Relaxed surfaces of Ti2Si3S (Cmcm)

Miller indices refer to the conventional cell with roughly a = 3.5 Å, b = 28.8 Å, c = 3.5 Å. A slab's termination, or an adsorbate's site, needn't be the most stable one. Unless it was free, the lattice is the bulk crystal's, which may come from another functional.

A (010) slab (2 S, 6 Si and 4 Ti atoms), relaxed in r2SCAN:
12
Lattice="3.4751 0 0 0 3.5009 0 0 0 27.2325" pbc="T T F"
S 0 2.626 7.297
Ti 1.738 0.875 8.199
Si 0 0.875 10.21
Si 1.738 2.626 10.203
Ti 0 2.626 12.213
Si 1.738 0.875 12.817
Si 1.738 2.626 14.415
Ti 0 0.875 15.02
Si 1.738 0.875 17.03
Si 0 2.626 17.022
Ti 1.738 2.626 19.033
S 0 0.875 19.935

A (151) slab (10 S, 30 Si and 20 Ti atoms), relaxed in r2SCAN:
60
Lattice="4.9328 0 0 1.1877 15.6401 0 0 0 25.1345" pbc="T T F"
Si 2.984 5.315 7.533
Si 1.77 8.22 7.604
Si 4.237 8.21 7.605
S 3.006 11.251 7.664
Ti 5.47 10.567 7.803
Si 4.289 3.4 7.983
Ti 0.534 5.868 8.032
Ti 1.819 2.86 8.122
Si 0.56 0.514 8.271
Si 3.044 0.504 8.304
S 5.471 13.029 8.431
Ti 3 13.656 8.89
Ti 3.012 9.594 9.709
Si 1.784 7.238 9.875
Si 4.248 7.243 9.881
Si 0.538 4.261 9.961
S 5.48 10.334 10.096
Ti 3.033 4.899 10.212
Ti 4.272 1.9 10.323
Si 1.807 2.361 10.542
Si 1.767 15.213 10.617
Si 4.233 15.2 10.624
S 3.008 12.056 10.725
Ti 5.474 12.816 11.014
Ti 5.485 8.611 11.896
Si 4.249 6.25 12.174
Si 1.79 6.26 12.185
S 3.016 9.393 12.194
Si 3.033 3.403 12.297
Ti 0.566 3.952 12.529
Ti 1.809 0.909 12.605
Si 4.275 1.458 12.838
S 5.479 11.109 12.941
Si 1.773 14.241 12.949
Si 4.247 14.252 12.96
Ti 3.011 11.89 13.238
Ti 3.022 7.686 14.12
S 5.488 8.446 14.41
Si 1.796 5.288 14.518
Si 4.262 5.301 14.511
Si 0.568 2.501 14.592
Ti 3.037 2.961 14.812
Ti 5.463 15.603 14.922
S 3.016 10.168 15.038
Si 1.837 0.601 15.174
Si 1.779 13.263 15.26
Si 4.248 13.259 15.254
Ti 5.484 10.908 15.426
Ti 0.563 6.846 16.244
S 3.025 7.473 16.703
Si 4.264 4.358 16.831
Si 1.816 4.348 16.864
Ti 0.556 2.002 17.013
Ti 3.029 14.633 17.103
Si 3.019 1.461 17.152
Ti 3.026 9.934 17.331
S 5.49 9.251 17.47
Si 1.793 12.282 17.531
Si 4.259 12.292 17.529
Si 5.512 15.187 17.602

A (131) slab (10 S, 30 Si and 20 Ti atoms), relaxed in r2SCAN:
60
Lattice="4.9328 0 0 -1.2605 14.8419 0 0 0 26.1485" pbc="T T F"
Si 4.274 0.542 7.344
Ti 0.56 14.793 7.45
Si -0.664 12.557 7.98
Si 1.824 12.559 7.966
S 0.604 7.661 8.071
Ti 3.075 6.991 8.307
Si 1.832 4.648 8.481
Si 4.316 4.667 8.465
S 3.065 9.52 8.57
Si 0.626 1.931 8.756
Ti 0.591 10.203 8.931
Ti 3.097 2.38 9.18
Ti 3.041 14.269 9.768
Si 1.805 0.034 9.889
Ti 0.603 6.334 10.344
Si -0.647 12.017 10.405
Si 1.818 12.011 10.399
S 3.07 7.126 10.613
Si 4.302 4.045 10.863
Si 1.842 4.053 10.873
S 0.598 8.913 10.985
Ti 3.059 9.711 11.155
Si 3.084 1.217 11.453
Ti 0.608 1.807 11.559
Ti 0.595 13.651 12.146
Si 3.054 14.207 12.291
Ti 3.071 5.7 12.652
S 0.605 6.519 12.834
Si -0.641 11.415 12.849
Si 1.832 11.421 12.849
Si 1.84 3.421 13.3
Si 4.313 3.427 13.299
S 3.067 8.322 13.315
Ti 0.601 9.142 13.496
Si 0.618 0.635 13.858
Ti 3.077 1.191 14.002
Ti 3.065 13.035 14.59
Si 0.588 13.625 14.695
Ti 0.613 5.131 14.993
S 3.074 5.929 15.163
Si -0.629 10.797 15.286
Si 1.83 10.789 15.275
S 0.603 7.716 15.536
Si 1.854 2.831 15.75
Si 4.319 2.824 15.743
Ti 3.07 8.508 15.804
Si 1.867 14.808 16.259
Ti 0.631 0.573 16.38
Ti 0.575 12.462 16.968
Ti 3.082 4.639 17.218
Si 3.047 12.911 17.393
S 0.608 5.322 17.578
Si -0.644 10.175 17.684
Si 1.84 10.194 17.668
Ti 0.597 7.851 17.841
S 3.068 7.181 18.077
Si 1.848 2.283 18.182
Si 4.336 2.285 18.169
Ti 3.113 0.049 18.699
Si -0.602 14.3 18.804

A (111) slab (10 S, 30 Si and 20 Ti atoms), relaxed in r2SCAN:
60
Lattice="4.9328 0 0 1.2241 14.4262 0 0 0 26.3421" pbc="T T F"
Si 4.327 11.132 7.414
Si 1.855 11.244 7.404
Si 3.092 0.867 7.55
Ti 0.629 1.472 7.833
S 0.622 6.352 8.172
S 3.087 8.25 8.364
Si 5.62 13.494 8.379
Ti 3.081 5.735 8.532
Ti 5.557 9.005 8.604
Ti 3.149 13.1 8.772
Si 1.865 3.445 9.008
Si 4.319 3.446 9.031
Si 1.869 10.968 9.829
Si 4.334 10.977 9.834
Si 0.575 0.607 10.111
Ti 3.08 1.307 10.197
Ti 0.631 5.369 10.614
S 3.097 6.193 10.782
S 5.564 8.019 10.85
Ti 3.094 8.831 10.893
Ti 5.566 12.867 11.17
Si 3.108 13.478 11.266
Si 1.867 3.21 11.536
Si 4.33 3.201 11.533
Si 1.867 10.794 12.316
Si 4.336 10.788 12.313
Si 3.112 0.543 12.627
Ti 0.646 1.107 12.656
Ti 3.11 5.133 13.029
S 0.639 5.959 13.084
S 3.106 7.835 13.258
Ti 5.567 8.66 13.313
Ti 3.099 12.687 13.686
Si 5.566 13.251 13.715
Si 1.878 3 14.026
Si 4.342 3.005 14.029
Si 1.878 10.584 14.806
Si 4.348 10.593 14.81
Si 0.637 0.315 15.076
Ti 3.112 0.927 15.172
Ti 0.651 4.963 15.449
S 3.114 5.775 15.492
S 0.648 7.601 15.56
Ti 3.114 8.424 15.728
Ti 5.598 12.486 16.145
Si 3.17 13.187 16.231
Si 1.876 2.826 16.513
Si 4.344 2.817 16.508
Si 1.88 10.349 17.334
Si 4.359 10.348 17.312
Ti 0.596 0.694 17.57
Ti 3.121 4.789 17.738
Ti 5.597 8.059 17.81
Si 3.058 0.3 17.963
S 0.658 5.544 17.978
S 3.124 7.442 18.17
Ti 3.116 12.321 18.509
Si 5.586 12.927 18.792
Si 1.89 2.55 18.939
Si 4.351 2.662 18.928

A (171) slab (10 S, 30 Si and 20 Ti atoms), relaxed in r2SCAN:
60
Lattice="4.9328 0 0 -1.2969 16.7663 0 0 0 24.3239" pbc="T T F"
S 1.789 0.109 7.459
Si 0.506 8.005 7.586
Si 0.566 3.179 7.7
Si 3.003 3.191 7.65
Ti 4.269 5.525 7.825
Si 1.803 6.033 7.76
Ti 4.26 0.737 7.964
Si -0.713 10.802 8.015
Si 1.752 10.792 8.018
Ti 2.987 8.446 8.15
Ti 2.986 13.069 8.493
S 0.517 13.709 8.472
S 2.973 15.523 9.392
Si 2.989 6.617 9.848
Ti 0.504 16.216 9.836
Si 0.557 1.907 9.874
Si 3.031 1.922 9.867
Ti 1.79 4.245 9.88
Si 4.256 4.647 10.139
Ti 0.551 7.212 10.184
Si -0.701 9.561 10.167
Si 1.766 9.566 10.172
Ti 0.526 11.904 10.308
S 2.99 12.588 10.738
S 0.515 14.258 11.538
Si 0.575 0.602 12.012
Si 3.035 0.592 11.997
Ti 4.262 2.935 11.994
Si 0.543 5.439 12.026
Ti 2.977 14.99 11.954
Si 1.796 3.45 12.298
Ti 3.01 5.954 12.33
Si 1.764 8.287 12.312
Si 4.237 8.296 12.327
Ti 2.997 10.665 12.37
S 0.527 11.397 12.786
S 2.985 13.067 13.586
Ti 0.516 13.751 14.016
Ti 1.788 1.677 14.14
Si 3.016 4.242 14.185
Si -0.724 16.089 14.152
Si 1.743 16.094 14.157
Ti 0.549 4.643 14.444
Si 1.782 6.982 14.449
Si 4.283 2.271 14.476
Si 4.241 6.967 14.457
Ti 0.538 9.439 14.488
S 3.002 10.132 14.932
Ti 2.989 12.586 15.831
S 0.525 11.946 15.852
Ti 4.284 0.443 16.174
Si -0.71 14.863 16.306
Si 1.755 14.853 16.309
Ti 3.012 8.152 16.359
Ti 3.003 3.364 16.499
Si 0.535 2.855 16.563
Si 1.773 5.71 16.624
Si 1.833 0.884 16.738
Si 4.269 5.697 16.673
S 0.549 8.78 16.865

A (041) slab (8 S, 24 Si and 16 Ti atoms), relaxed in r2SCAN:
48
Lattice="3.4751 0 0 -1.7376 15.9881 0 0 0 26.5218" pbc="T T F"
Si 1.738 14.592 7.223
S 0 6.88 7.492
Si 0 10.233 7.537
Si 0 2.321 7.743
Ti 0 12.833 8.267
Ti 1.738 0.222 8.555
Ti 1.738 8.293 8.648
Ti 0 4.795 8.851
Si 1.738 10.957 9.047
Si 1.738 2.793 9.36
Si 1.738 14.303 9.503
S 1.738 6.084 9.976
Si 0 0.491 10.429
S 0 8.452 10.55
Si 0 11.784 10.667
Si 0 3.488 11.104
Ti 0 14.376 11.388
Ti 1.738 9.953 11.66
Ti 0 6.07 11.85
Ti 1.738 1.68 11.903
Si 1.738 12.55 12.234
Si 1.738 4.2 12.699
Si 1.738 15.701 12.718
S 1.738 7.555 12.97
S 0 9.966 13.552
Si 0 1.82 13.804
Si 0 13.322 13.822
Si 0 4.971 14.287
Ti 0 15.841 14.619
Ti 1.738 11.451 14.672
Ti 0 7.568 14.862
Ti 1.738 3.146 15.134
Si 1.738 14.033 15.418
Si 1.738 5.738 15.855
S 1.738 9.069 15.971
Si 0 1.042 16.092
S 0 11.437 16.545
Si 0 3.218 17.019
Si 0 14.728 17.162
Si 0 6.564 17.475
Ti 1.738 12.726 17.671
Ti 0 9.228 17.874
Ti 1.738 1.312 17.967
Ti 1.738 4.688 18.255
Si 1.738 15.2 18.779
Si 1.738 7.288 18.985
S 1.738 10.641 19.03
Si 0 2.93 19.299

A (150) slab (8 S, 24 Si and 16 Ti atoms), relaxed in r2SCAN:
48
Lattice="3.5009 0 0 0 16.795 0 0 0 26.0615" pbc="T T F"
Si 2.626 6.557 7.237
S 2.626 9.928 7.485
Si 2.626 1.168 7.791
Ti 2.626 4.001 7.822
Si 2.626 14.424 8.203
Ti 0.875 8.421 8.51
Si 0.875 2.374 8.721
Si 0.875 5.738 8.691
Ti 2.626 11.856 9.042
Ti 0.875 16.387 9.166
Si 0.875 13.787 9.75
S 0.875 10.486 10.035
Si 2.626 4.751 10.225
S 2.626 8.078 10.375
Ti 2.626 2.066 10.612
Si 2.626 16.007 10.989
Ti 0.875 6.472 11.355
Si 2.626 12.975 11.41
Si 0.875 3.798 11.661
Si 0.875 0.616 11.8
Ti 2.626 10.325 11.887
Ti 0.875 14.695 12.383
S 0.875 8.729 12.85
Si 0.875 12.105 12.917
Si 2.626 2.892 13.145
S 2.626 6.268 13.212
Ti 2.626 0.303 13.678
Ti 0.875 4.672 14.174
Si 2.626 14.382 14.262
Si 2.626 11.199 14.401
Si 0.875 2.023 14.652
Ti 2.626 8.525 14.706
Si 0.875 15.786 15.073
Ti 0.875 12.932 15.449
S 0.875 6.92 15.686
Si 0.875 10.247 15.836
S 2.626 4.511 16.026
Si 2.626 1.211 16.312
Ti 2.626 15.405 16.895
Ti 0.875 3.141 17.019
Si 2.626 12.624 17.341
Si 2.626 9.259 17.371
Ti 2.626 6.576 17.552
Si 0.875 0.574 17.858
Ti 0.875 10.996 18.24
Si 0.875 13.83 18.27
S 0.875 5.069 18.577
Si 0.875 8.441 18.824
